Relaxed point defects in Ca5Zr3F22 (P21212)

Each is one defect in a periodic cell, named by the atoms that it adds and removes. Nearby atoms may have rearranged, and its site needn't be the most stable one. Unless it was free, the lattice is the bulk crystal's, which may come from another functional.

One interstitial Fe atom (Ca20F88FeZr12, charge -2), loosely relaxed in r2SCAN:
121
Lattice="-7.3871 0 -9.8927 -7.3871 0 9.8927 -7.3871 9.9925 0" pbc="T T T"
Ca -7.394 0.036 -9.623
Zr -12.912 7.118 -7.667
Zr -9.292 2.689 -7.648
F -7.614 1.302 -7.317
F -14.309 8.478 -6.964
F -10.804 3.489 -6.256
F -7.925 3.752 -6.176
F -14.144 6.111 -6.218
F -11.554 6.501 -6.208
F -16.725 9.002 -6.055
Ca -7.375 0.098 -5.363
F -9.066 5.99 -5.252
Fe -9.916 2.089 -5.209
F -13.112 3.911 -5.19
Zr -14.777 4.974 -4.561
Zr -7.366 4.96 -4.565
F -12.705 8.999 -4.633
Ca -11.117 4.994 -4.514
F -8.847 1.142 -3.973
F -6.479 1.647 -3.856
F -13.134 6.107 -3.917
F -9.046 3.89 -3.834
F -15.157 8.509 -3.659
F -10.439 8.766 -3.725
F -17.747 8.963 -3.687
F -4.06 1.158 -3.616
F -11.743 1.214 -3.529
F -15.45 6.124 -2.899
F -10.646 6.443 -2.855
F -14.127 3.925 -2.795
F -6.719 3.919 -2.837
F -8.033 6.08 -2.836
F -11.483 3.565 -2.699
Ca -12.895 7.896 -2.491
Zr -16.623 7.92 -2.281
Zr -12.986 2.123 -2.154
Zr -5.485 2.138 -2.204
Zr -9.203 7.855 -2.22
Ca -9.421 2.149 -2.088
F -5.731 0.092 -1.735
F -9 9.874 -1.713
F -13.243 0.098 -1.638
F -16.427 9.882 -1.53
F -7.323 1.923 -1.29
F -10.987 8.396 -1.272
F -3.776 1.593 -1.182
F -14.778 1.984 -1.155
F -14.829 8.037 -1.224
F -7.403 8.002 -1.214
F -18.384 8.432 -1.234
F -11.3 1.539 -1.057
F -16.709 3.896 -1.117
F -12.896 6.117 -1.084
F -5.394 6.164 -1.07
F -9.265 3.96 -0.889
F -5.49 3.562 -0.679
F -16.72 6.501 -0.734
F -9.294 6.494 -0.662
F -12.906 3.523 -0.596
Ca -7.324 5.104 -0.564
Ca -14.813 4.971 -0.513
Ca -11.122 5.027 -0.201
Ca -14.796 9.954 0.196
Ca -11.121 9.92 0.454
F -1.808 1.422 0.556
F -9.181 1.534 0.553
F -13.031 8.476 0.579
Ca -18.457 9.899 0.595
F -20.396 8.498 0.688
F -5.667 1.15 0.867
F -12.921 1.112 1.004
F -9.164 8.815 0.97
F -3.676 3.12 1.134
F -11.138 6.928 1.115
F -16.531 8.844 1.094
F -11.046 3.082 1.206
F -14.914 3.425 1.208
F -7.5 3.482 1.171
F -14.681 6.568 1.173
F -7.296 6.587 1.232
F -18.486 6.981 1.215
F -12.728 5.095 1.648
F -5.328 5.115 1.65
F -16.857 4.89 1.775
F -9.474 4.928 1.757
Zr -9.236 2.878 2.172
Zr -12.916 7.136 2.185
F -3.413 1.039 2.358
Ca -5.593 2.833 2.356
Ca -13.069 2.873 2.392
Ca -16.515 7.047 2.486
Ca -9.231 7.171 2.478
F -7.817 1.446 2.734
F -11.737 8.783 2.708
F -10.369 1.061 2.754
F -14.355 8.52 2.82
F -19.106 8.883 2.839
F -11.53 6.452 3.598
F -10.544 3.411 3.69
F -7.953 3.763 3.676
F -14.196 6.184 3.661
F -12.6 1.156 3.874
F -5.49 1.159 3.866
F -16.806 8.854 3.89
Zr -3.622 0.249 4.427
Zr -11.016 0.017 4.542
F -13.055 3.975 4.585
F -9.044 6.033 4.584
Ca -14.714 9.987 4.556
F -9.322 1.06 5.174
Ca -11.072 4.994 5.288
F -12.832 8.974 5.335
F -9.026 3.877 5.97
F -13.136 6.097 5.957
F -15.264 8.438 6.201
F -6.982 1.551 6.283
F -10.662 6.566 6.895
F -11.485 3.543 7.007
Ca -12.835 7.941 7.348
Ca -9.305 2.084 7.42
Ca -11.041 5.008 9.747

One interstitial Fe atom (Ca20F88FeZr12, charge -1, atomic moments summing to 1.1 μB), loosely relaxed in r2SCAN:
121
Lattice="-7.3871 0 -9.8927 -7.3871 0 9.8927 -7.3871 9.9925 0" pbc="T T T"
Ca -7.386 0.016 -9.696
Zr -9.282 2.764 -7.693
Zr -12.905 7.115 -7.684
F -7.703 1.383 -7.137
F -14.308 8.481 -6.985
F -10.872 3.408 -6.234
F -7.998 3.778 -6.165
F -14.145 6.125 -6.226
F -11.549 6.501 -6.223
F -16.726 9.005 -6.038
Ca -7.291 0.018 -5.323
F -13.123 3.917 -5.191
F -9.073 6.026 -5.235
Fe -10.02 2.062 -5.149
Zr -14.786 4.991 -4.571
Zr -7.381 4.974 -4.559
F -12.676 8.968 -4.616
Ca -11.127 5.045 -4.513
F -8.845 1.135 -4.047
F -13.147 6.123 -3.914
F -6.49 1.608 -3.828
F -9.057 3.903 -3.835
F -10.401 8.783 -3.724
F -17.765 8.952 -3.686
F -4.058 1.153 -3.616
F -11.717 1.279 -3.649
F -15.16 8.488 -3.646
F -15.46 6.113 -2.885
F -14.135 3.933 -2.805
F -6.727 3.908 -2.842
F -8.034 6.086 -2.823
F -10.658 6.471 -2.844
F -11.49 3.579 -2.739
Ca -12.877 7.894 -2.457
Zr -16.621 7.908 -2.255
Zr -12.976 2.14 -2.193
Zr -5.474 2.135 -2.199
Zr -9.196 7.864 -2.21
Ca -9.378 2.148 -2.1
F -13.222 0.108 -1.7
F -5.719 0.093 -1.711
F -8.979 9.888 -1.713
F -16.4 9.884 -1.561
F -7.305 1.927 -1.265
F -10.966 8.426 -1.255
F -3.759 1.598 -1.177
F -14.762 1.99 -1.188
F -14.827 8.021 -1.209
F -7.398 8.011 -1.197
F -18.375 8.447 -1.228
F -11.289 1.534 -1.115
F -16.709 3.888 -1.1
F -12.881 6.117 -1.068
F -5.402 6.16 -1.063
F -9.272 3.955 -0.901
F -5.481 3.56 -0.678
F -16.725 6.491 -0.722
F -9.294 6.5 -0.656
F -12.896 3.519 -0.624
Ca -14.8 4.972 -0.559
Ca -7.331 5.089 -0.57
Ca -11.112 5.022 -0.192
Ca -14.785 9.96 0.198
Ca -11.101 9.95 0.483
F -9.184 1.531 0.553
F -1.751 1.465 0.575
F -13.023 8.471 0.582
Ca -18.464 9.932 0.598
F -20.382 8.505 0.675
F -5.644 1.141 0.913
F -12.974 1.11 1.027
F -9.151 8.837 0.975
F -3.684 3.085 1.143
F -11.131 6.928 1.128
F -16.536 8.857 1.086
F -11.057 3.059 1.196
F -14.908 3.447 1.218
F -7.511 3.48 1.162
F -14.687 6.547 1.164
F -7.285 6.583 1.216
F -18.484 6.973 1.203
F -9.486 4.926 1.74
F -12.717 5.082 1.651
F -5.323 5.106 1.651
F -16.899 4.885 1.806
Zr -9.245 2.883 2.167
Zr -12.925 7.112 2.164
F -3.258 1.011 2.447
Ca -5.636 2.846 2.376
Ca -13.057 2.873 2.418
Ca -16.517 7.063 2.477
Ca -9.197 7.161 2.455
F -7.819 1.461 2.745
F -11.732 8.792 2.69
F -10.376 1.064 2.758
F -14.344 8.505 2.826
F -19.098 8.88 2.841
F -14.21 6.167 3.647
F -11.558 6.483 3.613
F -10.569 3.422 3.675
F -7.965 3.784 3.663
F -5.476 1.084 3.813
F -12.606 1.132 3.885
F -16.791 8.866 3.886
Zr -3.723 0.031 4.423
Zr -11.007 0.015 4.545
Ca -14.743 9.986 4.549
F -13.087 3.967 4.583
F -9.05 6.053 4.581
F -9.324 1.077 5.165
Ca -11.08 5.001 5.284
F -12.819 8.978 5.338
F -9.032 3.889 5.957
F -13.144 6.104 5.954
F -6.964 1.566 6.24
F -15.229 8.443 6.222
F -10.67 6.566 6.909
F -11.484 3.542 7.002
Ca -9.302 2.098 7.404
Ca -12.84 7.919 7.379
Ca -11.054 4.998 9.735

One interstitial Fe atom (Ca20F88FeZr12, charge +1, atomic moments summing to 3 μB), loosely relaxed in r2SCAN:
121
Lattice="-7.3871 0 -9.8927 -7.3871 0 9.8927 -7.3871 9.9925 0" pbc="T T T"
Ca -14.773 9.99 -9.631
Zr -9.156 2.79 -7.676
Zr -13.003 7.198 -7.676
Fe -11.068 4.985 -7.315
F -14.357 8.626 -7.058
F -7.806 1.362 -7.05
F -7.895 3.718 -6.192
F -14.263 6.279 -6.187
F -10.468 3.416 -6.082
F -11.69 6.554 -6.093
F -5.338 1.099 -5.96
F -16.823 8.887 -5.96
F -13.084 4 -5.322
F -9.078 5.986 -5.325
Ca -14.773 9.989 -5.264
F -9.429 1.035 -4.597
Zr -14.785 4.999 -4.553
Zr -7.374 4.989 -4.554
F -12.731 8.951 -4.594
Ca -11.079 4.991 -4.411
F -8.998 3.891 -3.874
F -13.159 6.096 -3.874
F -4.268 1.279 -3.68
F -6.903 1.551 -3.651
F -15.257 8.436 -3.652
F -17.891 8.71 -3.678
F -11.704 1.102 -3.645
F -10.456 8.888 -3.642
F -11.48 3.445 -2.85
F -14.097 3.864 -2.869
F -8.061 6.124 -2.87
F -10.678 6.542 -2.852
F -6.709 3.928 -2.809
F -15.449 6.061 -2.81
Ca -9.329 2.104 -2.439
Ca -12.83 7.883 -2.437
Zr -12.949 2.091 -2.178
Zr -5.558 2.147 -2.179
Zr -16.602 7.841 -2.178
Zr -9.209 7.896 -2.176
F -5.759 0.111 -1.694
F -16.4 9.877 -1.694
F -13.165 0.078 -1.634
F -8.995 9.909 -1.631
F -11.196 1.536 -1.183
F -3.807 1.596 -1.181
F -14.731 1.946 -1.16
F -7.361 1.958 -1.194
F -14.798 8.031 -1.194
F -7.427 8.041 -1.16
F -18.352 8.391 -1.18
F -10.962 8.448 -1.181
F -16.617 3.838 -1.079
F -5.54 6.149 -1.074
F -9.326 3.87 -1.045
F -12.835 6.116 -1.046
F -12.851 3.51 -0.672
F -9.308 6.476 -0.671
F -5.504 3.517 -0.608
F -16.655 6.471 -0.609
Ca -14.734 4.963 -0.542
Ca -7.426 5.021 -0.548
Ca -11.08 4.994 -0.18
Ca -14.773 9.989 0.151
Ca -11.074 0.015 0.56
F -1.828 1.489 0.642
F -20.329 8.497 0.643
Ca -11.083 9.974 0.561
F -9.17 1.463 0.666
F -12.986 8.525 0.665
F -5.612 1.13 1.003
F -16.547 8.858 1.003
F -12.985 1.115 1.076
F -9.173 8.87 1.074
F -11.05 3.017 1.171
F -14.812 3.322 1.202
F -7.564 3.419 1.151
F -14.593 6.571 1.151
F -7.342 6.656 1.201
F -11.109 6.969 1.173
F -3.636 3.2 1.306
F -18.523 6.786 1.309
F -16.598 4.888 1.702
F -9.489 4.903 1.683
F -12.671 5.084 1.685
F -5.552 5.1 1.723
Zr -9.275 2.868 2.193
Zr -12.886 7.12 2.193
Ca -5.778 2.802 2.436
Ca -16.381 7.185 2.433
Ca -12.954 2.879 2.495
Ca -9.203 7.108 2.493
F -10.436 1.098 2.832
F -3.05 1.1 2.836
F -19.114 8.88 2.843
F -11.725 8.887 2.834
F -7.805 1.498 2.869
F -14.354 8.494 2.865
F -7.982 3.853 3.64
F -14.179 6.142 3.643
F -10.632 3.473 3.652
F -11.529 6.514 3.653
F -5.336 1.099 3.92
F -16.825 8.886 3.921
Zr -11.077 0.017 4.57
Ca -14.773 9.99 4.574
Zr -11.083 9.971 4.569
F -13.069 3.937 4.679
F -9.09 6.051 4.679
F -9.401 1.075 5.24
F -12.758 8.912 5.24
Ca -11.08 4.994 5.325
F -9.023 3.857 5.961
F -13.136 6.129 5.962
F -6.934 1.484 6.262
F -15.228 8.504 6.262
F -11.487 3.628 7.161
F -10.672 6.361 7.161
Ca -9.278 2.069 7.423
Ca -12.879 7.916 7.425
Ca -11.078 4.993 9.222

One interstitial Fe atom (Ca20F88FeZr12, charge +3, atomic moments summing to 4.9 μB), loosely relaxed in r2SCAN:
121
Lattice="-7.3871 0 -9.8927 -7.3871 0 9.8927 -7.3871 9.9925 0" pbc="T T T"
Ca -7.347 0.043 -9.667
Zr -12.917 7.071 -7.686
Zr -9.191 2.876 -7.376
F -7.851 1.324 -7.167
F -14.34 8.329 -6.864
F -14.142 5.897 -6.322
F -11.568 6.397 -6.268
F -5.387 1.02 -6.122
F -7.842 3.597 -6.03
F -10.44 3.386 -5.886
Ca -14.802 9.937 -5.366
F -8.991 6.018 -5.276
F -13.066 3.872 -5.107
F -12.719 8.927 -4.646
F -9.431 1.007 -4.549
Zr -14.75 4.982 -4.518
Ca -11.052 5.038 -4.477
Zr -7.35 5.029 -4.485
F -13.143 6.136 -3.957
F -4.363 1.306 -3.927
F -7.033 1.702 -3.904
F -8.975 3.954 -3.774
F -15.28 8.49 -3.685
F -11.739 1.206 -3.645
F -17.94 8.739 -3.622
F -10.449 9.052 -3.615
F -10.681 6.64 -2.94
F -11.504 3.54 -2.767
F -15.384 6.125 -2.828
F -8.041 6.194 -2.836
F -14.132 3.938 -2.746
F -6.694 4.005 -2.714
Zr -5.653 2.164 -2.556
Ca -12.833 7.895 -2.502
Ca -9.412 2.141 -2.405
Zr -16.566 7.87 -2.212
Zr -9.224 7.95 -2.211
Zr -12.968 2.158 -2.149
F -5.857 0.18 -1.96
F -13.247 0.148 -1.655
F -16.456 9.895 -1.666
F -8.989 9.949 -1.571
F -3.774 1.378 -1.536
F -7.29 2.027 -1.295
F -11.252 1.53 -1.172
F -5.684 6.173 -1.22
F -14.771 8.113 -1.222
F -18.361 8.25 -1.156
F -11.003 8.479 -1.198
F -14.84 2.072 -1.149
F -7.469 8.079 -1.146
F -9.332 3.876 -0.99
F -12.851 6.15 -1.042
F -5.221 3.437 -0.697
F -9.374 6.532 -0.686
F -12.877 3.509 -0.586
F -16.511 6.439 -0.64
Ca -14.694 4.968 -0.474
Ca -7.503 5.083 -0.521
Ca -11.089 5.021 -0.188
Fe -3.749 2.449 -0.01
Ca -7.394 0.074 0.092
F -9.171 1.514 0.558
Ca -18.445 9.931 0.56
F -2.181 1.549 0.692
F -20.402 8.493 0.693
F -5.097 1.266 0.77
F -13.127 8.587 0.802
Ca -11.013 9.446 0.817
F -12.957 1.15 1.004
F -16.456 8.888 1.034
F -11.034 3.046 1.164
F -7.481 3.429 1.16
F -14.649 6.529 1.213
F -7.309 6.588 1.201
F -18.446 7.017 1.214
F -11.116 7.096 1.222
F -8.969 8.858 1.2
F -14.956 3.355 1.268
F -5.332 5.15 1.408
F -12.662 5.091 1.612
F -3.782 3.262 1.679
F -9.443 4.89 1.685
F -16.768 4.85 1.946
Zr -9.261 2.844 2.151
Zr -12.946 7.066 2.269
Ca -12.956 2.884 2.449
Ca -16.511 7.113 2.475
Ca -9.093 7.039 2.553
F -10.417 1.058 2.73
F -7.722 1.406 2.664
Ca -5.857 2.997 2.683
F -19.108 8.833 2.814
F -3.032 1.097 2.928
F -11.812 8.873 2.934
F -14.393 8.318 3.057
F -10.6 3.438 3.635
F -14.117 5.92 3.615
F -11.519 6.462 3.64
F -7.965 3.658 3.736
F -5.354 1.124 3.884
F -16.842 8.846 3.937
F -9.504 8.861 3.947
Ca -7.4 0.021 4.519
Zr -18.481 9.972 4.466
Zr -3.723 0.006 4.628
F -9.006 6.037 4.663
F -13.053 3.872 4.81
F -9.409 1.121 5.084
Ca -11.052 4.992 5.309
F -12.801 8.993 5.288
F -13.112 6.185 5.935
F -9.024 3.921 6.063
F -6.991 1.563 6.264
F -15.232 8.589 6.271
F -11.503 3.514 7.001
Ca -9.167 1.977 7.188
F -10.594 6.34 7.153
Ca -12.961 8 7.383
F -9.852 3.666 9.134
Ca -11.157 5.565 9.396
